Relaxed surfaces of PbSnTe2 (P4/m)

Miller indices refer to the conventional cell with roughly a = 11.8 Å, c = 4.3 Å. A slab's termination, or an adsorbate's site, needn't be the most stable one. Unless it was free, the lattice is the bulk crystal's, which may come from another functional.

A (100) slab (4 Pb, 4 Sn and 8 Te atoms), relaxed in r2SCAN+rVV10:
16
Lattice="4.2638 0 0 0 11.6327 0 0 0 24.2624" pbc="T T F"
Te 0 2.601 7.174
Sn 2.132 7.467 7.941
Sn 2.132 4.329 8.157
Te 2.132 10.501 8.819
Te 0 6.806 9.856
Pb 0 1.461 9.981
Pb 0 9.684 10.81
Te 2.132 3.468 10.938
Te 2.132 8.164 13.324
Pb 0 1.949 13.452
Pb 0 10.172 14.282
Te 0 4.827 14.406
Te 2.132 1.132 15.443
Sn 2.132 7.304 16.106
Sn 2.132 4.165 16.321
Te 0 9.032 17.089

A (110) slab (8 Pb, 8 Sn and 16 Te atoms), relaxed in r2SCAN+rVV10:
32
Lattice="4.2638 0 0 0 16.4511 0 0 0 34.4194" pbc="T T F"
Sn 2.132 0.106 7.233
Te 0 14.652 7.923
Te 2.132 1.506 9.86
Pb 0 15.882 10.655
Te 0 5.324 11.394
Te 2.132 13.07 11.511
Pb 0 2.504 12.526
Sn 2.132 10.401 13.071
Sn 2.132 5.866 13.315
Pb 0 13.909 13.509
Te 2.132 3.241 14.615
Te 0 11.226 14.931
Pb 0 0.413 15.376
Sn 2.132 8.231 15.511
Te 0 6.396 16.341
Te 2.132 14.906 16.272
Te 0 1.829 18.079
Te 2.132 9.771 18.147
Sn 2.132 16.446 18.909
Pb 0 7.813 19.043
Te 0 13.45 19.489
Te 2.132 4.985 19.804
Pb 0 10.768 20.91
Sn 2.132 2.36 21.104
Sn 2.132 14.275 21.348
Pb 0 5.722 21.893
Te 2.132 11.607 22.909
Te 0 2.902 23.025
Pb 0 8.795 23.764
Te 2.132 6.719 24.559
Te 0 10.025 26.496
Sn 2.132 8.12 27.186

A (101) slab (12 Pb, 12 Sn and 24 Te atoms), relaxed in r2SCAN+rVV10 with the first 16 atoms held:
48
Lattice="11.6327 0 0 0 12.3895 0 0 0 25.4761" pbc="T T F"
Pb 9.601 0.166 11.213
Sn 4.138 6.132 11.297
Sn 7.445 6.086 11.314
Pb 1.386 11.949 11.436
Te 6.711 11.674 11.537
Te 1.222 5.393 11.568
Te 8.233 3.348 12.318
Te 2.325 9.236 12.43
Te 9.308 7.555 13.046
Te 3.4 1.054 13.158
Te 4.921 5.118 13.94
Te 10.411 11.398 13.908
Pb 10.247 4.842 14.041
Sn 4.187 10.705 14.162
Sn 7.495 10.659 14.179
Pb 2.031 4.236 14.263
Pb 9.169 11.383 7.129
Sn 3.502 5.24 7.298
Te 1.111 3.741 7.399
Sn 7.066 4.128 7.534
Te 6.621 10.024 7.459
Pb 1.13 10.242 7.559
Te 8.222 1.641 8.458
Te 2.227 7.627 8.647
Te 8.987 5.922 8.848
Te 3.203 11.819 9.001
Te 10.446 10.067 9.582
Te 4.914 3.842 9.666
Pb 10.235 3.406 9.944
Pb 1.979 2.799 10.055
Sn 4.111 9.225 10.115
Sn 7.195 9.16 10.068
Pb 9.654 1.603 15.421
Sn 4.437 7.631 15.408
Sn 7.522 7.567 15.361
Pb 1.397 0.996 15.532
Te 6.719 0.56 15.811
Te 1.187 6.724 15.894
Te 8.43 4.973 16.475
Te 2.645 10.869 16.628
Te 9.406 9.164 16.83
Te 3.41 2.761 17.018
Sn 4.566 0.274 17.942
Pb 10.502 6.549 17.917
Te 5.012 6.768 18.017
Te 10.522 0.661 18.077
Sn 8.131 11.551 18.179
Pb 2.464 5.409 18.347

A (301) slab (16 Pb, 16 Sn and 32 Te atoms), relaxed in r2SCAN+rVV10 with the first 22 atoms held:
64
Lattice="11.6327 0 0 0 17.2898 0 0 0 26.4664" pbc="T T F"
Te 1.222 16.482 10.718
Pb 2.031 13.55 10.774
Te 3.4 10.218 11.268
Te 8.233 15.017 12.329
Te 2.325 6.152 12.571
Pb 9.601 11.685 12.824
Te 4.921 0.047 12.947
Te 10.411 8.753 12.88
Sn 7.445 2.844 13.04
Sn 4.138 2.877 13.004
Pb 10.247 17.139 13.165
Pb 1.386 11.251 13.302
Sn 4.187 8.256 13.426
Sn 7.495 8.223 13.462
Te 6.711 11.053 13.519
Te 1.222 2.347 13.586
Pb 2.031 16.704 13.642
Te 9.308 4.948 13.895
Te 3.4 13.373 14.137
Te 8.233 0.881 15.198
Te 10.411 11.907 15.749
Pb 9.601 14.84 15.693
Te 4.789 11.184 7.07
Sn 3.875 13.902 7.255
Te 1.098 13.092 7.949
Sn 7.005 13.594 7.892
Pb 1.168 4.536 7.955
Pb 2.296 10.308 8.201
Te 9.001 15.823 8.199
Te 3.114 6.782 8.405
Te 8.372 11.755 9.529
Te 10.473 5.776 9.6
Te 2.573 2.873 9.917
Pb 9.625 8.814 9.891
Te 4.969 14.201 10.104
Sn 4.177 17.151 10.083
Pb 10.264 14.008 10.221
Sn 7.377 16.947 10.313
Pb 1.262 8.052 10.488
Sn 4.286 5.073 10.573
Te 6.842 7.84 10.596
Sn 8.028 5.193 10.908
Te 9.301 1.777 11.046
Te 2.331 9.323 15.42
Sn 3.605 5.907 15.558
Te 4.791 3.259 15.871
Sn 7.347 6.027 15.893
Pb 10.37 3.048 15.978
Sn 4.255 11.442 16.153
Pb 1.369 14.381 16.245
Sn 7.456 11.239 16.383
Te 6.664 14.188 16.363
Te 9.06 8.227 16.55
Pb 2.007 2.286 16.575
Te 1.16 5.324 16.866
Te 3.261 16.634 16.937
Te 8.519 4.318 18.061
Pb 9.337 0.792 18.265
Te 2.632 12.566 18.267
Pb 10.465 6.563 18.512
Te 10.534 15.297 18.517
Sn 4.627 14.796 18.575
Sn 7.758 14.487 19.212
Te 6.844 17.206 19.396

A (221) slab (16 Pb, 16 Sn and 32 Te atoms), relaxed in r2SCAN+rVV10 with the first 32 atoms held:
64
Lattice="14.4235 0 0 5.0416 13.5137 0 0 0 28.7024" pbc="T T F"
Sn 7.305 5.029 11.594
Pb 13.306 12.179 11.72
Te 10.421 11.213 11.762
Te 6.49 12.284 12.119
Te 16.669 13.448 12.263
Pb 10.264 7.682 12.612
Te 7.507 1.436 12.712
Sn 4.744 0.447 12.846
Sn 2.117 4.316 12.896
Te 13.778 3.328 13.03
Pb 16.062 10.595 13.13
Te 9.657 4.829 13.479
Te 5.413 5.993 13.623
Pb 13.02 6.098 14.023
Te 15.905 7.064 13.98
Sn 19.021 13.248 14.148
Sn 4.784 3.279 14.554
Te 7.9 9.463 14.723
Pb 10.785 10.429 14.68
Te 3.969 10.534 15.079
Te 14.148 11.698 15.223
Pb 7.743 5.932 15.572
Te 10.027 13.199 15.672
Sn 7.265 12.21 15.806
Sn 14.019 2.566 15.856
Te 11.257 1.578 15.99
Pb 13.541 8.845 16.09
Te 7.136 3.079 16.439
Te 2.892 4.243 16.584
Te 13.384 5.314 16.94
Pb 10.5 4.348 16.983
Sn 16.501 11.498 17.108
Pb 2.27 2.812 7.909
Sn 10.332 5.969 8.848
Te 13.183 13.112 8.853
Pb 10.862 0.758 9.119
Te 4.018 0.95 9.32
Te 14.295 1.881 9.333
Sn 7.179 2.259 9.873
Te 2.102 5.224 10.118
Pb 18.691 12.427 10.113
Te 10.035 3.352 10.206
Te 8.224 7.488 10.388
Sn 4.74 6.516 10.486
Te 12.396 6.805 10.656
Te 3.894 9.122 10.806
Pb 15.406 7.978 11.107
Sn 2.082 1.518 11.343
Sn 2.258 1.496 17.359
Pb 8.4 8.549 17.595
Te 5.488 7.405 17.896
Te 11.41 9.722 18.047
Sn 4.642 10.01 18.217
Te 15.582 9.039 18.315
Te 13.771 13.175 18.497
Pb 5.114 4.1 18.59
Te 7.28 11.303 18.585
Sn 11.585 0.754 18.829
Te 4.469 1.132 19.37
Te 14.745 2.064 19.382
Pb 7.902 2.255 19.583
Te 10.622 3.415 19.849
Sn 13.474 10.558 19.854
Pb 2.07 0.201 20.793

A (131) slab (16 Pb, 16 Sn and 32 Te atoms), relaxed in r2SCAN+rVV10 with the first 26 atoms held:
64
Lattice="12.3895 0 0 4.402 16.72 0 0 0 26.7154" pbc="T T F"
Sn 7.6 3.275 11.15
Pb 5.703 6.871 11.7
Te 2.521 5.125 11.915
Te 14.333 11.755 11.902
Pb 7.777 11.964 11.876
Te 8.328 8.374 12.028
Te 7.75 15.004 12.016
Pb 2.495 8.165 12.054
Pb 4.568 13.258 12.23
Sn 10.659 0.134 12.78
Te 0.752 1.656 13.165
Sn 12.173 5.299 13.178
Te 11.957 14.779 13.295
Te 12.171 8.226 13.421
Sn 7.554 0.986 13.537
Te 6.585 4.628 13.551
Sn 9.067 6.15 13.935
Pb 7.171 9.746 14.485
Te 3.989 8.001 14.7
Te 15.8 14.63 14.687
Pb 9.244 14.84 14.661
Te 4.815 1.159 14.801
Pb 3.962 11.04 14.84
Te 9.795 11.25 14.814
Pb 6.036 16.134 15.016
Sn 12.126 3.01 15.566
Te 8.946 9.253 7.567
Te 14.358 12.64 7.724
Sn 11.874 10.988 7.89
Sn 8.912 12.088 7.947
Te 0.774 2.356 8.74
Te 13.01 8.711 9.033
Pb 13.35 5.365 9.194
Te 6.603 5.364 9.253
Pb 6.649 9.006 9.251
Te 6.213 12.043 9.309
Pb 3.996 3.712 9.397
Pb 3.1 10.403 9.408
Sn 13.564 13.979 10.15
Te 16.071 15.485 10.412
Te 10.546 11.925 10.515
Sn 11.162 2.446 10.631
Te 10.692 5.327 10.646
Sn 10.551 14.954 10.691
Te 5.256 1.601 10.915
Te 2.08 4.683 15.8
Sn 13.577 8.05 16.025
Te 9.034 0.958 16.069
Sn 8.564 3.839 16.085
Te 13.582 11.08 16.2
Te 8.057 7.519 16.304
Sn 10.565 9.025 16.565
Pb 3.341 2.572 17.319
Pb 8.639 12.602 17.307
Te 5.526 10.961 17.407
Te 0.734 0.921 17.462
Pb 6.376 0.919 17.522
Pb 5.089 13.999 17.464
Te 11.118 14.294 17.682
Te 6.563 3.928 17.975
Sn 15.217 10.916 18.768
Sn 12.254 12.016 18.826
Te 9.77 10.365 18.991
Te 15.182 13.752 19.148

A (120) slab (12 Pb, 12 Sn and 24 Te atoms), relaxed in r2SCAN+rVV10:
48
Lattice="4.2638 0 0 0 26.0115 0 0 0 30.8827" pbc="T T F"
Te 2.132 6.462 7.218
Sn 2.132 18.912 7.194
Te 0 17.383 8.527
Pb 0 7.944 8.676
Te 2.132 21.177 9.132
Sn 2.132 4.539 9.535
Te 0 25.424 9.489
Pb 0 11.262 9.813
Pb 0 19.543 10.614
Te 0 5.968 11.004
Sn 2.132 0.506 11.169
Te 2.132 9.788 11.305
Pb 0 23.054 11.384
Te 0 13.598 11.849
Te 2.132 17.166 12.308
Sn 2.132 3.403 12.608
Sn 2.132 12.142 13.241
Te 2.132 24.352 13.165
Te 0 1.869 13.942
Pb 0 18.62 13.947
Te 2.132 5.663 14.65
Sn 2.132 15.172 14.557
Te 0 9.528 14.783
Pb 0 21.981 14.802
Pb 0 4.031 16.081
Te 0 16.484 16.1
Te 2.132 20.348 16.233
Sn 2.132 10.839 16.326
Pb 0 7.392 16.935
Te 0 24.143 16.941
Sn 2.132 13.87 17.641
Te 2.132 1.659 17.717
Sn 2.132 22.608 18.275
Te 2.132 8.846 18.574
Te 0 12.414 19.034
Pb 0 2.958 19.499
Te 2.132 16.224 19.578
Sn 2.132 25.506 19.714
Te 0 20.044 19.879
Pb 0 6.468 20.269
Pb 0 14.75 21.07
Sn 2.132 21.472 21.348
Te 0 0.587 21.394
Te 2.132 4.835 21.751
Pb 0 18.067 22.207
Te 0 8.629 22.356
Sn 2.132 7.1 23.689
Te 2.132 19.55 23.665

A (201) slab (12 Pb, 12 Sn and 24 Te atoms), relaxed in r2SCAN+rVV10 with the first 20 atoms held:
48
Lattice="11.6327 0 0 0 14.4235 0 0 0 25.7729" pbc="T T F"
Pb 1.386 0.882 10.649
Te 6.711 0.646 10.822
Te 4.921 6.917 11.512
Pb 10.247 6.68 11.685
Te 3.4 2.796 11.889
Pb 2.031 6.159 12.067
Sn 4.138 9.679 12.13
Sn 7.445 9.639 12.159
Te 2.325 12.975 12.357
Te 1.222 9.044 12.596
Te 10.411 1.039 13.177
Te 9.308 11.531 13.416
Sn 4.187 0.444 13.614
Sn 7.495 0.404 13.643
Pb 9.601 3.924 13.706
Te 8.233 7.287 13.884
Pb 1.386 3.403 14.088
Te 6.711 3.166 14.261
Te 4.921 9.438 14.951
Pb 10.247 9.201 15.124
Pb 1.005 12.39 7.522
Te 4.908 4.494 8.005
Te 3.096 14.415 8.322
Sn 3.895 7.216 8.598
Pb 2.351 3.557 8.87
Te 1.148 6.32 9.147
Te 2.371 10.314 9.068
Sn 7.007 6.685 9.24
Te 10.501 13.008 9.704
Te 9.115 8.846 9.962
Sn 4.189 12.262 10.106
Pb 9.616 1.523 10.263
Te 8.405 4.604 10.517
Sn 7.851 12.384 10.555
Sn 3.782 12.123 15.217
Te 3.228 5.479 15.256
Pb 2.017 8.56 15.51
Sn 7.444 12.245 15.667
Te 2.518 1.237 15.811
Te 1.132 11.498 16.069
Sn 4.625 3.399 16.533
Te 10.485 3.764 16.626
Te 9.262 14.193 16.705
Pb 9.282 6.526 16.903
Sn 7.738 2.867 17.175
Te 8.537 10.092 17.451
Te 6.725 5.589 17.768
Pb 10.627 12.117 18.251

A (121) slab (16 Pb, 16 Sn and 32 Te atoms), relaxed in r2SCAN+rVV10 with the first 26 atoms held:
64
Lattice="12.3895 0 0 2.9347 14.1218 0 0 0 26.6314" pbc="T T F"
Pb 4.236 2.596 10.777
Te 14.608 11.317 11.185
Pb 1.027 3.794 11.38
Te 6.861 4.005 11.396
Sn 9.021 10.586 11.417
Sn 10.705 0.763 11.916
Te 12.865 7.344 11.938
Pb 6.309 7.554 11.954
Te 5.118 0.032 12.149
Pb 3.101 8.753 12.557
Te 10.704 3.584 12.731
Te 6.283 10.507 12.691
Sn 7.6 1.449 12.826
Sn 13.594 12.17 13.805
Te 2.521 3.112 13.941
Te 10.49 10.034 13.9
Pb 5.703 4.865 14.075
Te 3.686 13.586 14.482
Pb 2.495 6.064 14.677
Te 8.328 6.274 14.693
Sn 10.488 12.856 14.715
Sn 12.173 3.033 15.214
Te 14.333 9.614 15.236
Pb 7.777 9.824 15.252
Te 6.585 2.302 15.447
Pb 4.568 11.023 15.854
Te 14.464 12.845 6.98
Te 7.518 5.597 7.201
Pb 2.502 0.001 7.773
Sn 10.412 7.351 7.788
Pb 11.755 1.588 7.945
Sn 7.414 8.39 8.016
Te 12.908 8.999 7.974
Te 5.101 1.607 8.058
Te 11.535 4.922 8.56
Pb 5.191 5.155 8.768
Sn 12.488 12.581 8.882
Te 6.566 11.757 8.956
Pb 1.645 6.492 9.255
Te 4.764 8.125 9.412
Sn 8.978 13.239 9.446
Te 9.159 1.294 9.519
Te 1.017 0.858 10.485
Te 9.051 7.77 10.556
Sn 12.075 9.888 10.593
Sn 9.119 3.731 16.038
Te 12.142 5.848 16.075
Te 7.787 12.76 16.147
Te 12.035 12.324 17.113
Sn 12.216 0.379 17.185
Te 4.04 5.493 17.219
Pb 7.159 7.127 17.377
Sn 8.706 1.037 17.75
Te 2.238 1.862 17.675
Pb 3.613 8.464 17.863
Te 9.658 8.696 18.071
Sn 1.39 5.229 18.616
Te 3.703 12.012 18.573
Te 8.285 4.619 18.658
Pb 9.439 12.03 18.686
Sn 10.782 6.267 18.844
Pb 6.302 13.618 18.859
Te 13.675 8.021 19.431
Te 6.729 0.774 19.651

A (110) slab (8 Pb, 8 Sn and 16 Te atoms), relaxed in r2SCAN+rVV10:
32
Lattice="4.2638 0 0 0 16.4511 0 0 0 33.9519" pbc="T T F"
Te 2.132 4.912 7.054
Sn 2.132 2.33 8.668
Pb 0 5.839 8.897
Te 0 3.229 10.502
Sn 2.132 0.263 11.124
Pb 0 8.535 11.099
Te 0 14.78 11.713
Te 2.132 6.643 11.997
Te 2.132 1.588 13.752
Te 0 10 13.844
Pb 0 15.95 14.486
Sn 2.132 8.146 14.623
Te 0 5.109 15.177
Te 2.132 13.208 15.434
Pb 0 2.38 16.518
Sn 2.132 10.565 16.906
Sn 2.132 5.886 17.046
Pb 0 14.071 17.434
Te 2.132 3.243 18.518
Te 0 11.342 18.775
Sn 2.132 8.305 19.329
Pb 0 0.501 19.466
Te 0 6.452 20.108
Te 2.132 14.863 20.2
Te 2.132 9.809 21.955
Te 0 1.671 22.239
Sn 2.132 16.188 22.828
Pb 0 7.916 22.853
Te 0 13.222 23.45
Pb 0 10.612 25.055
Sn 2.132 14.121 25.284
Te 2.132 11.539 26.898

A (140) slab (16 Pb, 16 Sn and 32 Te atoms), relaxed in r2SCAN+rVV10 with the first 28 atoms held:
64
Lattice="4.2638 0 0 0 47.9629 0 0 0 27.8057" pbc="T T F"
Pb 0 9.448 11.306
Te 2.132 33.496 11.719
Sn 2.132 2.999 11.915
Te 0 29.646 11.864
Te 2.132 26.166 12.132
Sn 2.132 38.922 12.315
Sn 2.132 6.22 12.67
Te 2.132 18.976 12.853
Te 0 15.496 13.12
Sn 2.132 42.143 13.069
Te 2.132 11.646 13.266
Pb 0 32.221 13.476
Pb 0 35.693 13.679
Te 0 0.628 13.925
Te 0 7.836 13.881
Pb 0 20.734 14.127
Pb 0 24.205 14.329
Te 2.132 44.781 14.54
Sn 2.132 14.284 14.737
Te 0 40.931 14.686
Te 2.132 37.451 14.953
Sn 2.132 2.245 15.136
Sn 2.132 17.505 15.491
Te 2.132 30.261 15.674
Sn 2.132 5.465 15.89
Te 0 26.781 15.941
Te 2.132 22.931 16.087
Pb 0 46.979 16.5
Te 2.132 44.121 7.198
Sn 2.132 19.571 7.451
Te 0 26.111 8.32
Pb 0 45.865 8.35
Pb 0 1.402 8.738
Te 2.132 22.169 8.918
Te 0 18.31 9.04
Sn 2.132 27.64 9.604
Sn 2.132 42.666 9.818
Te 2.132 7.711 10.109
Te 0 4.108 10.249
Sn 2.132 30.787 10.183
Te 2.132 0.258 10.485
Pb 0 20.828 10.675
Pb 0 24.39 10.814
Te 0 44.34 11.002
Te 0 37.322 11.115
Pb 0 12.857 11.537
Pb 0 43.57 16.269
Te 0 19.105 16.69
Te 0 12.087 16.803
Pb 0 32.037 16.992
Pb 0 35.599 17.13
Te 2.132 8.206 17.32
Te 0 4.356 17.556
Sn 2.132 25.64 17.623
Te 2.132 0.753 17.697
Sn 2.132 13.761 17.988
Sn 2.132 28.787 18.201
Te 0 38.117 18.765
Te 2.132 34.258 18.887
Pb 0 7.062 19.067
Pb 0 10.562 19.456
Te 0 30.316 19.486
Sn 2.132 36.856 20.355
Te 2.132 12.306 20.608

A (210) slab (8 Pb, 8 Sn and 16 Te atoms), relaxed in r2SCAN+rVV10 with the first 8 atoms held:
32
Lattice="4.2638 0 0 0 26.0115 0 0 0 25.1534" pbc="T T F"
Sn 2.132 21.181 11.87
Pb 0 15.276 12.412
Te 2.132 18.22 12.47
Te 2.132 7.697 12.565
Te 2.132 13.112 12.589
Te 2.132 2.589 12.683
Pb 0 5.533 12.741
Sn 2.132 25.64 13.283
Te 2.132 23.753 7.338
Pb 0 25.836 7.253
Te 2.132 13.072 7.447
Sn 2.132 10.073 8.055
Pb 0 13.29 9.508
Te 0 5.203 9.724
Sn 2.132 7.231 9.674
Te 0 21.031 9.855
Te 0 10.276 10.087
Te 0 0.116 10.303
Sn 2.132 24.097 10.301
Pb 0 17.981 10.36
Pb 0 2.828 14.793
Te 0 20.694 14.85
Sn 2.132 22.724 14.852
Te 0 10.533 15.066
Te 0 25.789 15.298
Te 0 15.606 15.43
Sn 2.132 13.578 15.479
Pb 0 7.52 15.646
Sn 2.132 10.736 17.098
Te 2.132 7.738 17.706
Te 2.132 23.067 17.815
Pb 0 20.985 17.901

A (230) slab (16 Pb, 16 Sn and 32 Te atoms), relaxed in r2SCAN+rVV10 with the first 32 atoms held:
64
Lattice="4.2638 0 0 0 41.9423 0 0 0 29.2182" pbc="T T F"
Te 2.132 15.262 11.663
Te 0 30.475 11.804
Sn 2.132 8.559 12.056
Te 2.132 3.507 12.252
Pb 0 24.889 12.329
Pb 0 39.662 12.304
Sn 2.132 36.163 12.503
Te 0 18.937 12.821
Te 0 6.874 13.171
Sn 2.132 31.59 13.489
Pb 0 0.922 13.663
Te 2.132 22.304 13.74
Pb 0 28.091 13.688
Sn 2.132 17.252 13.936
Te 0 37.278 14.188
Te 2.132 10.549 14.329
Te 2.132 41.073 14.889
Te 0 14.343 15.03
Sn 2.132 34.369 15.282
Pb 0 23.531 15.531
Te 2.132 29.317 15.479
Pb 0 8.757 15.555
Sn 2.132 20.031 15.73
Te 0 2.805 16.047
Te 0 32.685 16.397
Sn 2.132 15.458 16.715
Pb 0 11.959 16.914
Pb 0 26.732 16.889
Te 2.132 6.172 16.966
Sn 2.132 1.12 17.162
Te 0 21.146 17.414
Te 2.132 36.359 17.555
Te 2.132 12.473 7.215
Pb 0 33.106 7.228
Te 2.132 31.401 8.41
Te 0 4.771 8.628
Pb 0 13.706 8.904
Sn 2.132 24.656 8.873
Sn 2.132 10.201 9.165
Te 0 35.02 9.63
Te 0 22.973 10.001
Sn 2.132 5.803 10.345
Pb 0 16.961 10.433
Pb 0 2.334 10.468
Te 2.132 38.442 10.586
Sn 2.132 33.326 10.715
Te 0 11.352 10.865
Te 2.132 26.68 11.06
Te 2.132 24.942 18.159
Te 0 40.269 18.353
Sn 2.132 18.296 18.503
Te 2.132 13.179 18.632
Pb 0 7.345 18.75
Pb 0 34.66 18.785
Sn 2.132 3.876 18.874
Te 0 28.649 19.217
Te 0 16.602 19.588
Sn 2.132 41.421 20.053
Sn 2.132 26.965 20.345
Pb 0 37.916 20.315
Te 0 4.908 20.59
Te 2.132 20.22 20.808
Pb 0 18.515 21.991
Te 2.132 39.149 22.003

A (130) slab (12 Pb, 12 Sn and 24 Te atoms), relaxed in r2SCAN+rVV10 with the first 21 atoms held:
48
Lattice="4.2638 0 0 0 36.7858 0 0 0 27.4321" pbc="T T F"
Te 0 14.969 11.227
Te 2.132 18.46 11.227
Te 2.132 33.024 11.21
Te 0 7.274 11.398
Sn 2.132 1.602 12.22
Pb 0 20.114 12.632
Sn 2.132 13.637 12.746
Pb 0 31.618 12.865
Pb 0 23.56 13.101
Sn 2.132 4.756 13.22
Pb 0 35.064 13.333
Sn 2.132 16.791 13.745
Te 0 11.119 14.567
Te 0 3.424 14.739
Te 2.132 36.719 14.738
Te 2.132 22.155 14.755
Te 2.132 7.273 14.889
Te 0 26.005 14.905
Te 2.132 29.495 14.906
Te 0 18.309 15.077
Sn 2.132 12.638 15.899
Te 0 25.93 7.241
Te 2.132 7.282 7.535
Sn 2.132 27.384 8.611
Pb 0 8.933 8.815
Pb 0 12.432 9.445
Sn 2.132 30.489 9.469
Pb 0 24.043 9.655
Sn 2.132 5.696 10.073
Te 0 0.087 10.906
Te 2.132 25.679 11.027
Te 0 29.172 11.024
Te 2.132 11.09 11.053
Pb 0 31.156 16.366
Pb 0 5.966 16.526
Sn 2.132 24.707 16.481
Pb 0 34.696 16.773
Sn 2.132 15.889 16.902
Pb 0 9.408 17.11
Sn 2.132 27.83 17.324
Te 2.132 11.033 18.412
Te 0 14.536 18.395
Te 2.132 33.244 18.433
Te 0 0.319 18.567
Te 2.132 18.352 18.627
Te 0 29.27 18.722
Sn 2.132 35.741 20.068
Pb 0 17.009 20.209

A (320) slab (16 Pb, 16 Sn and 32 Te atoms), relaxed in r2SCAN+rVV10 with the first 34 atoms held:
64
Lattice="4.2638 0 0 0 41.9423 0 0 0 30.2441" pbc="T T F"
Pb 0 6.426 11.82
Sn 2.132 31.075 11.901
Te 2.132 4.301 12.264
Pb 0 20.125 12.561
Pb 0 25.043 12.614
Te 2.132 40.867 12.912
Sn 2.132 14.094 13.275
Te 0 17.2 13.383
Pb 0 38.742 13.355
Te 0 12.11 13.656
Te 2.132 35.814 13.663
Sn 2.132 28.35 13.776
Sn 2.132 32.95 14.625
Te 0 7.248 14.746
Te 2.132 25.487 14.739
Te 0 2.158 15.019
Pb 0 22.558 15.047
Sn 2.132 5.264 15.127
Te 2.132 20.433 15.49
Pb 0 36.257 15.788
Pb 0 41.175 15.84
Te 2.132 15.057 16.138
Sn 2.132 30.226 16.501
Pb 0 12.932 16.581
Te 0 33.332 16.609
Te 2.132 10.003 16.889
Te 0 28.242 16.882
Sn 2.132 2.539 17.003
Sn 2.132 7.14 17.852
Te 0 23.38 17.972
Te 2.132 41.618 17.965
Te 0 18.29 18.245
Pb 0 38.69 18.273
Sn 2.132 21.396 18.353
Te 2.132 3.628 7.152
Sn 2.132 0.758 8.149
Te 0 11.926 8.635
Pb 0 32.325 8.612
Te 2.132 30.285 9.008
Pb 0 4.124 9.166
Pb 0 8.967 9.372
Te 0 1.213 10.141
Sn 2.132 40.065 10.091
Te 0 38.064 10.399
Te 2.132 19.721 10.498
Sn 2.132 12.226 10.619
Sn 2.132 16.853 11.357
Te 2.132 9.369 11.467
Te 0 33.07 11.586
Te 0 27.994 11.791
Te 2.132 36.551 18.758
Pb 0 10.502 18.951
Pb 0 15.364 19.184
Te 2.132 31.112 19.372
Sn 2.132 4.434 19.757
Te 0 7.543 19.825
Pb 0 29.085 19.831
Te 0 2.435 20.056
Sn 2.132 18.687 20.255
Te 2.132 15.826 21.218
Te 0 39.571 21.158
Sn 2.132 37.583 21.555
Te 2.132 5.217 22.643
Pb 0 3.173 23.03
